Relaxed structures from a DFT study of HfF adsorbed on Si-terminated HfSi(210) (axes b < c < a)

They can include metastable forms and reference structures, such as a clean host or a free molecule. Learned potentials proposed many of the starting structures, and made any amorphous part.

A slab (FHf25Si24), relaxed in rev-vdW-DF2 with the first 20 atoms held:
50
Lattice="11.48 0 0 -4.7718 9.3161 0 0 0 22.5" pbc="T T F"
Si 0.788 1.233 6
Si 4.815 4.577 6
Si -1.598 5.891 6
Si 2.429 9.235 6
Hf 9.566 1.217 6.156
Hf 3.223 2.393 6.156
Hf 7.18 5.875 6.156
Hf 0.837 7.051 6.156
Hf 6.514 2.595 6.669
Hf 0.172 3.771 6.669
Hf 4.129 7.253 6.669
Hf -2.214 8.428 6.669
Si 4.923 0.411 6.825
Si 8.95 3.754 6.825
Si 2.537 5.069 6.825
Si 6.564 8.412 6.825
Si 2.329 3.303 8.543
Si 7.395 4.618 8.543
Si -0.057 7.961 8.543
Si 5.009 9.276 8.543
Hf 4.687 4.643 8.691
Hf 0.741 1.106 8.764
Hf -1.653 5.758 8.771
Hf 2.306 9.248 8.753
Hf 4.019 1.309 9.218
Hf 1.643 5.998 9.24
Si 6.474 2.494 9.314
Hf 9.201 2.485 9.258
Hf 6.795 7.146 9.251
Si 0.084 3.761 9.354
Si 4.074 7.178 9.398
Si -2.312 8.406 9.357
Si 4.892 3.298 10.958
Hf 2.245 3.345 11.214
Hf 7.298 4.486 11.241
Hf -0.154 7.991 11.195
Hf 4.989 9.2 11.201
Si -0.134 2.073 11.35
Si -2.553 6.711 11.367
Si 2.565 7.99 11.378
Hf 1.599 0.066 11.639
Hf -0.786 4.735 11.642
Hf 6.725 1.3 11.659
Hf 4.373 5.823 11.675
Si 6.643 7.229 12.047
Si 4.009 1.219 12.125
Si 9.067 2.535 12.079
Si 1.6 5.859 12.056
Hf 5.225 3.352 13.525
F 5.734 3.66 15.352

A slab (FHf25Si24), relaxed in rev-vdW-DF2 with the first 20 atoms held:
50
Lattice="11.48 0 0 -4.7718 9.3161 0 0 0 22.5" pbc="T T F"
Si 0.788 1.233 6
Si 4.815 4.577 6
Si -1.598 5.891 6
Si 2.429 9.235 6
Hf 9.566 1.217 6.156
Hf 3.223 2.393 6.156
Hf 7.18 5.875 6.156
Hf 0.837 7.051 6.156
Hf 6.514 2.595 6.669
Hf 0.172 3.771 6.669
Hf 4.129 7.253 6.669
Hf -2.214 8.428 6.669
Si 4.923 0.411 6.825
Si 8.95 3.754 6.825
Si 2.537 5.069 6.825
Si 6.564 8.412 6.825
Si 2.329 3.303 8.543
Si 7.395 4.618 8.543
Si -0.057 7.961 8.543
Si 5.009 9.276 8.543
Hf 2.3 9.312 8.702
Hf 0.73 1.098 8.767
Hf 4.692 4.586 8.754
Hf -1.647 5.765 8.765
Hf 4.03 1.336 9.237
Hf 1.628 5.969 9.223
Hf 9.173 2.489 9.252
Hf 6.816 7.137 9.256
Si 4.089 7.153 9.3
Si -2.307 8.412 9.35
Si 6.45 2.526 9.406
Si 0.071 3.747 9.358
Si 2.495 7.96 10.951
Hf 2.23 3.332 11.197
Hf 7.369 4.533 11.202
Hf -0.163 7.988 11.204
Hf 4.911 9.134 11.249
Si -0.165 2.05 11.354
Si 4.949 3.317 11.38
Si -2.53 6.722 11.35
Hf 1.585 0.064 11.633
Hf -0.785 4.725 11.637
Hf 4.331 5.938 11.617
Hf 6.757 1.165 11.762
Si 3.956 1.193 12.038
Si 9.042 2.573 12.049
Si 6.664 7.179 12.089
Si 1.629 5.875 12.173
Hf 2.895 8.064 13.415
F 6.826 0.525 13.922
